Relaxed structures from a DFT study of a Se vacancy near the interface of amorphous HfO2 on monolayer WSe2

They can include metastable forms and reference structures, such as a clean host or a free molecule. Learned potentials proposed many of the starting structures, and made any amorphous part.

A periodic cell (H8Hf50O104Se31W16, charge -1, net moment 1 μB), relaxed in r2SCAN+rVV10:
209
Lattice="13.1978 0 0 0 11.4296 0 0 0 20.1295" pbc="T T T"
Se 8.681 0.701 1.522
Se 6.979 3.559 1.488
Se 10.386 3.62 1.543
Se 5.261 6.421 1.51
Se 8.772 6.427 1.54
Se 7.029 9.286 1.538
Se 1.969 0.687 1.607
Se 5.302 0.71 1.558
Se 11.942 0.711 1.598
Se 3.611 3.524 1.57
Se 0.305 3.616 1.581
Se 1.861 6.406 1.63
Se 0.302 9.205 1.629
Se 10.367 9.224 1.597
Se 3.593 9.301 1.596
W 6.987 5.477 3.13
W 5.324 2.63 3.195
W 8.656 2.633 3.16
W 3.628 5.448 3.2
W 10.461 5.484 3.244
W 5.312 8.347 3.162
W 8.673 8.335 3.211
W 7.005 11.205 3.187
W 10.29 11.181 3.242
W 1.98 2.607 3.255
W 11.922 2.618 3.271
W 0.183 5.464 3.301
W 1.981 8.324 3.276
W 0.353 11.161 3.288
W 3.657 11.191 3.254
W 11.911 8.274 3.366
Se 7.012 3.599 4.794
Se 5.328 6.424 4.781
Se 8.651 6.389 4.81
Se 6.977 9.28 4.836
Se 2.017 0.704 4.934
Se 5.366 0.739 4.882
Se 8.628 0.748 4.861
Se 11.906 0.708 4.938
Se 0.355 3.586 4.946
Se 3.659 3.562 4.868
Se 10.244 3.601 4.885
Se 1.967 6.379 4.881
Se 3.692 9.263 4.896
Se 10.251 9.296 4.948
Se 0.371 9.271 4.98
Se 11.895 6.435 5.075
H 2.926 5.837 7.008
H 5.859 6.641 7.024
O 5.448 3.428 7.256
H 8.486 7.071 7.276
H 0.366 0.37 7.535
O 3.546 6.104 7.705
O 0.121 10.881 7.741
O 0.957 2.09 7.77
O 10.991 2.496 7.833
O 6.157 6.294 7.881
O 8.404 7.727 7.985
Hf 5.972 1.716 8.07
O 2.824 9.386 8.194
O 4.033 0.959 8.274
O 7.978 1.347 8.455
O 13.109 5.044 8.511
Hf 12.702 3.168 8.62
O 1.045 7.676 8.553
Hf 5 4.7 8.713
O 11.942 8.647 8.917
O 6.037 11.132 8.933
O 10.689 6.394 9.031
Hf 2.407 1.889 9.08
O 3.18 3.793 9.146
Hf 2.995 7.518 9.112
Hf 0.659 9.659 9.117
Hf 10.014 8.26 9.3
O 5.019 8.524 9.331
Hf 4.084 10.476 9.281
Hf 9.933 2.008 9.356
Hf 6.839 7.469 9.467
O 8.779 3.736 9.602
Hf 12.74 6.698 9.565
O 5.821 2.889 9.691
O 9.875 11.196 9.72
O 2.104 11.398 9.801
O 8.112 9.187 9.852
Hf 7.812 11.217 9.877
O 0.846 2.91 10.239
O 6.495 5.461 10.18
O 4.088 6.048 10.204
O 11.751 1.325 10.289
O 11.307 3.635 10.333
Hf 9.927 5.178 10.592
O 1.644 6.242 10.613
O 2.257 9.041 10.628
O 8.791 7.017 10.716
O 13.059 10.572 10.938
Hf 7.3 3.318 11.014
Hf 2.359 4.359 11.001
O 8.384 1.44 11.09
O 3.185 2.098 11.121
O 13.122 8.02 11.203
O 10.489 8.963 11.219
O 4.292 10.756 11.35
O 11.571 6.063 11.403
Hf 11.162 11.092 11.356
O 6.391 7.83 11.577
O 7.066 10.487 11.688
Hf 12.638 2.638 11.815
Hf 1.704 10.995 11.832
Hf 5.232 6.057 11.891
O 8.856 4.337 12.113
Hf 1.724 7.737 12.136
Hf 8.447 8.729 12.068
O 6.288 1.897 12.29
Hf 4.389 1.274 12.424
O 0.876 4.229 12.387
O 3.758 4.677 12.385
O 6.333 4.431 12.521
O 3.823 7.797 12.454
Hf 5.278 9.355 12.605
O 0.765 1.239 12.662
Hf 11.695 7.646 12.667
O 11.263 1.225 12.755
O 9.373 10.654 12.881
Hf 7.642 0.509 13.125
O 1.363 9.494 13.17
O 11.783 3.7 13.35
O 2.953 0.153 13.361
O 9.735 8.034 13.509
O 0.444 7.081 13.606
O 5.607 11.284 13.624
O 7.142 8.918 13.704
O 11.904 9.515 13.675
O 8.559 2.239 13.793
Hf 7.855 4.216 13.93
O 3.696 2.467 13.986
Hf 0.037 5.039 14.143
O 7.984 6.215 14.103
O 5.231 6.298 14.062
O 11.443 6.184 14.161
Hf 10.534 2.39 14.261
Hf 4.286 4.348 14.431
Hf 1.881 1.524 14.471
O 2.68 5.58 14.601
O 4.792 8.988 14.63
O 0.692 3.118 14.841
Hf 10.222 10.027 14.805
O 6.245 3.868 15.074
O 9.609 4.248 15.143
Hf 6.643 7.522 15.1
Hf 0.337 9.401 15.06
O 7.715 11.325 15.106
Hf 9.755 6.481 15.172
O 10.217 0.647 15.308
Hf 3.497 7.274 15.27
O 1.228 11.231 15.445
Hf 5.636 10.716 15.567
O 2.045 8.569 15.78
O 10.176 8.335 15.949
O 11.938 10.313 16.025
O 11.509 2.584 16.105
O 13.151 5.176 16.166
O 5.198 7.085 16.416
O 2.292 2.07 16.48
O 4.228 3.963 16.525
O 7.957 6.823 16.451
O 6.078 1.118 16.634
O 6.691 9.329 16.593
O 4.017 11.057 16.808
Hf 8.317 0.761 16.93
O 8.136 2.843 16.861
Hf 0.246 3.204 16.904
O 12.869 8.009 16.858
Hf 6.205 3.389 17.075
O 10.216 5.824 17.105
O 2.958 6.577 17.088
Hf 11.405 0.562 17.151
O 9.625 10.58 17.152
Hf 10.097 3.711 17.27
Hf 1.957 0.137 17.415
O 0.091 1.174 17.604
Hf 1.684 7.996 17.842
Hf 10.833 8.872 17.816
Hf 12.382 6.098 17.94
O 9.968 1.671 17.995
O 6.452 5.129 18.048
Hf 3.22 3.11 18.093
O 11.904 4.072 18.176
Hf 8.18 6.419 18.343
Hf 4.746 6.48 18.251
O 1.393 9.942 18.312
Hf 5.096 0.493 18.426
O 1.423 3.759 18.372
O 7.326 0.047 18.534
O 8.892 8.353 18.594
Hf 7.109 9.424 18.561
O 5.239 2.571 18.654
O 11.731 10.535 18.714
O 3.127 1.119 18.785
O 9.001 4.548 18.922
O 0.828 6.588 18.878
O 6.478 7.492 18.902
O 3.61 8.094 18.916
O 11.296 7.383 18.976
H 12.661 10.428 18.986
O 3.628 4.969 19.13
O 5.276 10.075 19.141
H 2.711 5.289 19.249
H 4.111 8.924 19.152
H 8.491 3.969 19.507

A periodic cell (H8Hf50O104Se31W16), relaxed in r2SCAN+rVV10:
209
Lattice="13.1978 0 0 0 11.4296 0 0 0 20.1295" pbc="T T T"
Se 8.678 0.709 1.521
Se 6.977 3.562 1.498
Se 5.268 6.425 1.528
Se 8.749 6.442 1.54
Se 7.025 9.29 1.548
Se 1.977 0.698 1.599
Se 5.305 0.716 1.57
Se 11.944 0.735 1.583
Se 3.622 3.533 1.574
Se 0.322 3.656 1.6
Se 10.37 3.657 1.565
Se 1.893 6.431 1.614
Se 0.316 9.202 1.618
Se 10.363 9.217 1.592
Se 3.602 9.306 1.599
W 6.994 5.477 3.143
W 5.326 2.638 3.208
W 8.656 2.639 3.167
W 3.624 5.455 3.209
W 8.671 8.328 3.217
W 5.315 8.352 3.175
W 7.011 11.209 3.194
W 10.299 11.19 3.228
W 1.988 2.616 3.255
W 11.924 2.647 3.263
W 0.241 5.536 3.308
W 10.406 5.541 3.264
W 11.924 8.205 3.317
W 1.986 8.32 3.279
W 0.352 11.171 3.271
W 3.654 11.196 3.257
Se 7.014 3.596 4.811
Se 5.325 6.425 4.791
Se 8.638 6.398 4.839
Se 6.983 9.289 4.848
Se 2.008 0.708 4.932
Se 5.365 0.74 4.886
Se 8.642 0.746 4.863
Se 11.912 0.722 4.922
Se 0.359 3.609 4.936
Se 3.658 3.566 4.882
Se 10.251 3.616 4.887
Se 1.982 6.394 4.91
Se 3.691 9.274 4.904
Se 10.293 9.282 4.917
Se 0.338 9.262 4.952
Se 11.9 6.422 5.078
H 5.798 6.68 7.041
H 2.784 5.66 7.234
O 5.457 3.429 7.255
H 8.496 7.015 7.319
H 0.372 0.363 7.536
O 3.525 6.08 7.693
O 0.132 10.865 7.711
O 0.952 2.092 7.761
O 10.992 2.495 7.826
O 6.121 6.315 7.879
O 8.406 7.706 7.991
Hf 5.969 1.721 8.09
O 2.831 9.382 8.181
O 4.029 0.96 8.267
O 7.977 1.346 8.451
O 13.115 5.046 8.485
O 1.049 7.673 8.546
Hf 12.7 3.172 8.622
Hf 4.999 4.703 8.716
O 11.944 8.641 8.911
O 6.035 11.132 8.934
O 10.691 6.389 9.028
Hf 2.402 1.889 9.077
O 3.175 3.795 9.133
Hf 2.999 7.521 9.117
Hf 0.658 9.656 9.112
Hf 10.016 8.255 9.308
O 5.012 8.521 9.332
Hf 4.08 10.478 9.277
Hf 9.935 2.007 9.355
Hf 6.836 7.47 9.473
O 8.783 3.736 9.599
Hf 12.744 6.694 9.562
O 5.815 2.894 9.7
O 9.877 11.195 9.718
O 8.113 9.184 9.845
O 2.101 11.395 9.79
Hf 7.815 11.214 9.876
O 0.847 2.913 10.235
O 6.499 5.467 10.169
O 4.084 6.037 10.212
O 11.748 1.328 10.291
O 11.315 3.639 10.326
Hf 9.931 5.178 10.595
O 1.642 6.239 10.606
O 2.262 9.035 10.615
O 8.798 7.017 10.723
O 13.062 10.574 10.929
Hf 7.309 3.316 11.015
Hf 2.364 4.357 11.002
O 8.387 1.44 11.087
O 3.184 2.099 11.114
O 13.125 8.021 11.197
O 10.493 8.964 11.219
O 4.284 10.759 11.346
O 11.578 6.064 11.399
Hf 11.166 11.091 11.356
O 6.391 7.83 11.574
O 7.068 10.486 11.683
Hf 12.64 2.639 11.816
Hf 1.708 11 11.827
Hf 5.234 6.054 11.892
O 8.865 4.328 12.114
Hf 1.722 7.736 12.132
Hf 8.45 8.73 12.069
O 6.292 1.899 12.29
Hf 4.39 1.28 12.422
O 0.881 4.23 12.387
O 3.763 4.669 12.388
O 3.821 7.796 12.45
O 6.345 4.436 12.512
Hf 5.274 9.357 12.596
O 0.767 1.241 12.659
Hf 11.698 7.647 12.664
O 11.267 1.223 12.759
O 9.374 10.654 12.879
Hf 7.643 0.509 13.122
O 1.367 9.498 13.162
O 2.954 0.157 13.358
O 11.789 3.699 13.354
O 9.739 8.037 13.511
O 0.445 7.089 13.608
O 5.607 11.285 13.616
O 7.141 8.92 13.7
O 11.906 9.52 13.667
O 8.562 2.237 13.796
Hf 7.857 4.213 13.929
O 3.696 2.467 13.988
Hf 0.043 5.041 14.146
O 7.987 6.213 14.096
O 5.228 6.294 14.059
O 11.447 6.185 14.159
Hf 10.537 2.387 14.263
Hf 4.278 4.35 14.435
Hf 1.881 1.524 14.469
O 2.672 5.585 14.598
O 4.789 8.989 14.622
O 0.697 3.12 14.847
Hf 10.228 10.024 14.797
O 6.242 3.867 15.07
O 9.611 4.248 15.147
Hf 6.639 7.519 15.084
Hf 0.339 9.404 15.051
O 7.712 11.323 15.105
Hf 9.758 6.481 15.167
O 10.21 0.644 15.317
Hf 3.492 7.28 15.263
O 1.229 11.231 15.444
Hf 5.634 10.717 15.555
O 2.042 8.576 15.785
O 10.177 8.335 15.948
O 11.94 10.31 16.023
O 11.511 2.581 16.109
O 13.149 5.177 16.171
O 7.953 6.83 16.439
O 5.193 7.09 16.407
O 2.295 2.066 16.483
O 4.225 3.968 16.529
O 6.076 1.12 16.628
O 6.685 9.327 16.584
O 4.019 11.051 16.808
Hf 8.322 0.759 16.925
O 8.137 2.843 16.868
Hf 0.245 3.205 16.908
O 12.868 8.006 16.868
Hf 6.203 3.38 17.066
O 10.205 5.827 17.112
O 2.954 6.58 17.084
Hf 11.406 0.558 17.154
O 9.625 10.577 17.171
Hf 10.098 3.709 17.27
Hf 1.956 0.134 17.413
O 0.093 1.171 17.607
Hf 1.682 7.996 17.843
Hf 10.833 8.871 17.814
Hf 12.381 6.102 17.943
O 9.971 1.671 18.001
O 6.454 5.123 18.042
Hf 3.22 3.104 18.091
O 11.902 4.075 18.183
Hf 4.746 6.473 18.235
Hf 8.179 6.414 18.321
O 1.391 9.942 18.326
Hf 5.097 0.486 18.414
O 1.423 3.747 18.384
O 7.324 0.041 18.528
Hf 7.108 9.416 18.538
O 8.889 8.346 18.602
O 5.238 2.565 18.655
O 11.753 10.523 18.715
O 3.129 1.112 18.789
O 8.999 4.547 18.932
O 0.83 6.587 18.888
O 6.475 7.486 18.902
O 3.611 8.082 18.929
H 12.699 10.403 18.926
O 11.297 7.385 18.988
O 3.622 4.971 19.133
H 4.119 8.913 19.149
H 2.698 5.287 19.211
O 5.282 10.075 19.155
H 8.452 3.957 19.469

A periodic cell (H8Hf50O104Se31W16, charge +1, net moment 1 μB), relaxed in r2SCAN+rVV10:
209
Lattice="13.1978 0 0 0 11.4296 0 0 0 20.1295" pbc="T T T"
Se 8.682 0.697 1.53
Se 6.985 3.549 1.503
Se 5.293 6.42 1.527
Se 1.984 0.664 1.587
Se 5.319 0.703 1.571
Se 11.942 0.719 1.582
Se 3.628 3.522 1.586
Se 0.332 3.641 1.607
Se 10.377 3.652 1.566
Se 1.901 6.417 1.615
Se 8.759 6.43 1.557
Se 0.318 9.193 1.622
Se 10.37 9.201 1.596
Se 3.615 9.294 1.6
Se 7.033 9.274 1.558
W 5.33 2.624 3.211
W 8.666 2.634 3.172
W 3.658 5.46 3.207
W 6.998 5.458 3.154
W 5.319 8.338 3.181
W 8.683 8.319 3.229
W 7.013 11.191 3.202
W 10.306 11.171 3.233
W 1.99 2.557 3.25
W 11.931 2.634 3.265
W 0.216 5.543 3.289
W 10.414 5.526 3.279
W 11.931 8.198 3.327
W 1.993 8.304 3.277
W 0.351 11.169 3.273
W 3.669 11.19 3.258
Se 7.02 3.579 4.821
Se 5.338 6.414 4.803
Se 2.014 0.683 4.944
Se 5.371 0.727 4.891
Se 8.649 0.736 4.864
Se 11.913 0.711 4.929
Se 0.368 3.601 4.919
Se 3.659 3.555 4.873
Se 10.259 3.602 4.899
Se 1.983 6.38 4.897
Se 8.644 6.386 4.852
Se 3.695 9.263 4.905
Se 6.99 9.275 4.858
Se 10.303 9.272 4.933
Se 0.348 9.255 4.955
Se 11.906 6.413 5.094
H 5.735 6.737 7.071
O 5.453 3.435 7.244
H 2.728 5.603 7.344
H 8.499 6.985 7.348
H 0.37 0.368 7.549
O 3.504 6.074 7.678
O 0.136 10.861 7.685
O 0.946 2.101 7.751
O 10.992 2.5 7.819
O 6.094 6.339 7.876
O 8.403 7.701 7.991
Hf 5.964 1.733 8.106
O 2.839 9.385 8.161
O 4.022 0.969 8.252
O 7.972 1.355 8.445
O 13.114 5.055 8.463
O 1.047 7.682 8.537
Hf 12.695 3.182 8.626
Hf 4.994 4.715 8.716
O 11.941 8.648 8.902
O 6.029 11.146 8.935
O 10.689 6.395 9.022
Hf 2.398 1.898 9.072
O 3.17 3.805 9.126
Hf 2.998 7.532 9.114
Hf 0.651 9.66 9.108
Hf 10.013 8.262 9.31
O 5.009 8.529 9.33
Hf 4.074 10.485 9.271
Hf 9.935 2.014 9.354
Hf 6.832 7.48 9.478
O 8.784 3.744 9.594
Hf 12.742 6.699 9.556
O 5.806 2.911 9.701
O 9.877 11.203 9.715
O 8.111 9.191 9.838
O 2.094 11.4 9.774
Hf 7.815 11.221 9.874
O 0.845 2.923 10.233
O 6.498 5.477 10.159
O 4.081 6.042 10.207
O 11.746 1.339 10.29
O 11.316 3.651 10.321
Hf 9.929 5.186 10.594
O 1.638 6.245 10.599
O 2.265 9.039 10.598
O 8.798 7.025 10.725
O 13.065 10.585 10.921
Hf 7.312 3.325 11.013
Hf 2.36 4.366 11.002
O 8.389 1.448 11.08
O 3.179 2.095 11.105
O 13.123 8.032 11.188
O 10.492 8.971 11.217
O 4.272 10.766 11.341
O 11.579 6.073 11.393
Hf 11.167 11.099 11.357
O 6.387 7.837 11.571
O 7.067 10.493 11.678
Hf 12.638 2.651 11.819
Hf 1.714 11.022 11.816
Hf 5.231 6.059 11.889
O 8.868 4.33 12.112
Hf 1.719 7.747 12.122
Hf 8.449 8.739 12.07
O 6.294 1.908 12.285
Hf 4.392 1.291 12.42
O 0.88 4.241 12.39
O 3.763 4.672 12.385
O 3.816 7.801 12.442
O 6.349 4.446 12.507
Hf 5.267 9.364 12.588
O 0.769 1.254 12.658
Hf 11.697 7.654 12.659
O 11.268 1.231 12.759
O 9.372 10.66 12.877
Hf 7.645 0.516 13.118
O 1.371 9.516 13.149
O 2.955 0.17 13.356
O 11.794 3.705 13.363
O 9.739 8.047 13.514
O 0.446 7.109 13.607
O 5.605 11.293 13.607
O 7.134 8.927 13.697
O 11.906 9.534 13.651
O 8.564 2.241 13.797
Hf 7.857 4.218 13.926
O 3.697 2.477 13.986
O 7.99 6.218 14.09
O 5.222 6.299 14.053
Hf 0.049 5.052 14.155
O 11.45 6.193 14.158
Hf 10.539 2.391 14.264
Hf 4.274 4.359 14.435
Hf 1.884 1.536 14.466
O 2.664 5.593 14.597
O 4.779 8.996 14.613
Hf 10.232 10.024 14.795
O 0.704 3.134 14.857
Hf 0.348 9.423 15.024
O 6.24 3.871 15.067
Hf 6.635 7.52 15.071
O 7.709 11.324 15.102
O 9.612 4.253 15.151
Hf 9.76 6.484 15.165
O 10.208 0.646 15.321
Hf 3.482 7.289 15.26
O 1.236 11.238 15.439
Hf 5.634 10.721 15.541
O 2.023 8.575 15.79
O 10.182 8.335 15.949
O 11.949 10.31 16.014
O 11.513 2.582 16.114
O 13.143 5.183 16.185
O 7.948 6.837 16.43
O 5.186 7.095 16.398
O 2.302 2.065 16.486
O 4.225 3.981 16.534
O 6.075 1.123 16.623
O 6.678 9.324 16.572
O 4.022 11.047 16.808
Hf 8.329 0.756 16.919
O 8.139 2.841 16.874
Hf 0.242 3.209 16.913
O 12.848 8 16.912
Hf 6.202 3.372 17.058
O 10.193 5.831 17.123
O 2.947 6.585 17.085
Hf 11.409 0.554 17.152
O 9.634 10.571 17.173
Hf 10.099 3.707 17.272
Hf 1.956 0.132 17.41
O 0.098 1.169 17.608
Hf 1.67 7.994 17.849
Hf 10.845 8.86 17.814
O 9.975 1.667 18.005
O 6.457 5.117 18.038
Hf 12.376 6.102 17.967
Hf 3.221 3.099 18.086
O 11.898 4.073 18.196
Hf 4.745 6.463 18.218
Hf 8.184 6.408 18.304
O 1.398 9.942 18.34
Hf 5.098 0.479 18.402
O 1.424 3.739 18.397
O 7.324 0.032 18.519
Hf 7.107 9.406 18.516
O 8.884 8.341 18.609
O 5.238 2.558 18.657
O 11.766 10.514 18.715
O 3.129 1.106 18.795
O 8.996 4.543 18.944
O 0.83 6.585 18.915
O 6.469 7.479 18.901
O 3.611 8.065 18.949
H 12.719 10.392 18.898
O 11.284 7.378 19.015
O 3.624 4.967 19.144
H 2.698 5.284 19.203
H 4.122 8.897 19.152
O 5.29 10.075 19.173
H 8.417 3.944 19.434

A periodic cell (H8Hf50O104Se31W16, charge +2), relaxed in r2SCAN+rVV10:
209
Lattice="13.1978 0 0 0 11.4296 0 0 0 20.1295" pbc="T T T"
Se 8.674 0.689 1.533
Se 6.98 3.539 1.512
Se 5.29 6.407 1.532
Se 1.975 0.649 1.576
Se 5.32 0.693 1.566
Se 11.927 0.709 1.579
Se 3.619 3.516 1.587
Se 0.326 3.629 1.612
Se 10.373 3.649 1.566
Se 1.893 6.396 1.615
Se 8.756 6.419 1.566
Se 0.31 9.184 1.621
Se 10.366 9.189 1.595
Se 3.607 9.28 1.587
Se 7.024 9.255 1.558
W 1.982 2.53 3.245
W 5.312 2.617 3.209
W 8.671 2.629 3.175
W 6.987 5.445 3.162
W 3.657 5.451 3.21
W 5.303 8.332 3.175
W 8.687 8.312 3.229
W 3.673 11.182 3.244
W 7 11.171 3.198
W 10.292 11.155 3.233
W 11.926 2.626 3.267
W 0.21 5.534 3.288
W 10.405 5.515 3.286
W 11.927 8.186 3.325
W 1.984 8.28 3.266
W 0.339 11.169 3.269
Se 7.009 3.563 4.821
Se 5.329 6.407 4.806
Se 2.01 0.665 4.939
Se 5.363 0.712 4.883
Se 8.639 0.725 4.859
Se 11.903 0.7 4.93
Se 3.651 3.544 4.875
Se 0.368 3.587 4.917
Se 10.258 3.593 4.909
Se 1.977 6.369 4.9
Se 8.639 6.38 4.858
Se 0.347 9.247 4.948
Se 3.683 9.255 4.885
Se 6.982 9.26 4.855
Se 10.302 9.26 4.937
Se 11.903 6.402 5.098
H 5.726 6.764 7.075
O 5.471 3.436 7.261
H 2.665 5.405 7.432
H 8.502 6.951 7.383
H 0.342 0.276 7.586
O 3.461 5.924 7.617
O 0.09 10.773 7.7
O 0.934 2.079 7.751
O 10.999 2.501 7.837
O 6.028 6.372 7.903
O 3.236 9.276 7.893
O 8.394 7.689 7.997
Hf 5.977 1.734 8.14
O 4.038 0.97 8.226
O 13.142 5.047 8.396
O 7.99 1.347 8.454
O 1.069 7.724 8.482
Hf 12.7 3.18 8.637
Hf 4.976 4.706 8.735
Hf 3.054 7.571 8.917
O 11.9 8.62 8.865
O 10.678 6.36 8.998
O 6.038 11.163 8.973
Hf 2.4 1.854 9.052
O 3.202 3.734 9.219
Hf 0.526 9.632 9.221
Hf 4.104 10.446 9.234
Hf 9.994 8.229 9.329
Hf 9.928 2.007 9.371
O 5.111 8.543 9.445
Hf 12.754 6.68 9.499
Hf 6.838 7.487 9.509
O 8.798 3.756 9.613
O 2.083 11.308 9.634
O 5.805 2.896 9.733
O 9.889 11.211 9.753
O 8.121 9.183 9.86
Hf 7.835 11.216 9.9
O 0.856 2.925 10.244
O 6.447 5.472 10.162
O 3.994 6.071 10.177
O 11.709 1.377 10.343
O 11.371 3.707 10.332
O 2.375 8.978 10.37
Hf 9.957 5.19 10.604
O 1.491 6.214 10.613
O 8.827 7.016 10.755
O 13.105 10.706 10.941
Hf 7.319 3.343 11.035
Hf 2.294 4.431 10.99
O 8.4 1.462 11.091
O 3.062 1.769 11.114
O 13.15 8.165 11.059
O 10.498 8.985 11.217
O 11.629 6.146 11.343
O 4.254 10.733 11.351
Hf 11.173 11.116 11.424
O 6.429 7.805 11.627
O 7.087 10.493 11.698
Hf 1.799 11.272 11.734
Hf 12.628 2.705 11.852
Hf 5.188 6.07 11.862
Hf 1.753 7.822 11.981
O 8.887 4.336 12.124
Hf 8.461 8.74 12.107
O 6.328 1.935 12.313
Hf 4.442 1.274 12.444
O 0.879 4.24 12.431
O 3.748 4.651 12.351
O 3.81 7.807 12.411
O 6.355 4.482 12.517
Hf 11.733 7.704 12.617
Hf 5.271 9.358 12.566
O 0.784 1.334 12.705
O 11.292 1.263 12.804
O 9.387 10.679 12.9
O 1.475 9.639 12.976
Hf 7.672 0.529 13.142
O 2.99 0.231 13.393
O 11.808 3.749 13.41
O 0.491 7.179 13.482
O 9.794 8.094 13.543
O 11.938 9.64 13.505
O 5.619 11.299 13.592
O 7.138 8.945 13.731
O 8.571 2.263 13.825
Hf 7.87 4.249 13.931
O 3.759 2.526 13.973
O 5.201 6.32 14.022
O 8.027 6.25 14.094
Hf 0.09 5.117 14.2
O 11.501 6.257 14.151
Hf 10.547 2.417 14.294
Hf 4.291 4.411 14.438
Hf 1.945 1.643 14.477
O 2.636 5.611 14.582
O 4.731 9.02 14.591
Hf 0.471 9.637 14.768
Hf 10.302 10.018 14.81
O 0.733 3.21 14.908
O 6.253 3.917 15.082
Hf 6.626 7.518 15.067
O 7.689 11.332 15.119
O 9.623 4.276 15.171
Hf 9.801 6.499 15.185
Hf 3.416 7.331 15.231
O 10.191 0.649 15.334
O 1.331 11.328 15.404
Hf 5.626 10.725 15.531
O 1.845 8.546 15.736
O 12.066 10.363 15.881
O 10.248 8.332 15.984
O 11.518 2.578 16.131
O 13.096 5.216 16.255
O 7.946 6.861 16.433
O 5.132 7.088 16.356
O 2.343 2.09 16.501
O 4.227 4.032 16.548
O 6.058 1.134 16.624
O 6.63 9.306 16.567
O 4.024 11.037 16.819
Hf 8.36 0.734 16.918
O 8.144 2.82 16.892
Hf 0.22 3.235 16.943
Hf 6.203 3.362 17.049
Hf 11.432 0.512 17.138
O 2.879 6.636 17.055
O 9.706 10.535 17.146
O 10.166 5.828 17.164
O 12.701 7.927 17.206
Hf 10.089 3.69 17.293
Hf 1.967 0.145 17.414
O 0.116 1.159 17.594
Hf 1.559 7.98 17.851
Hf 10.824 8.767 17.909
O 9.995 1.632 18.004
O 6.45 5.112 18.028
Hf 3.22 3.115 18.095
Hf 12.331 6.065 18.147
Hf 4.702 6.458 18.176
O 11.867 4.02 18.255
Hf 8.164 6.387 18.299
O 1.4 9.94 18.326
Hf 5.097 0.486 18.396
O 1.411 3.716 18.439
Hf 7.047 9.375 18.509
O 7.333 11.422 18.494
O 8.828 8.336 18.643
O 5.232 2.564 18.665
O 11.813 10.445 18.675
O 3.13 1.109 18.807
H 12.777 10.314 18.807
O 6.413 7.456 18.895
O 8.966 4.517 18.965
O 0.844 6.551 19.015
O 3.565 8.035 18.957
O 3.586 4.993 19.149
H 2.659 5.311 19.208
O 11.145 7.262 19.188
H 4.059 8.869 19.158
O 5.27 10.094 19.215
H 8.354 3.913 19.406
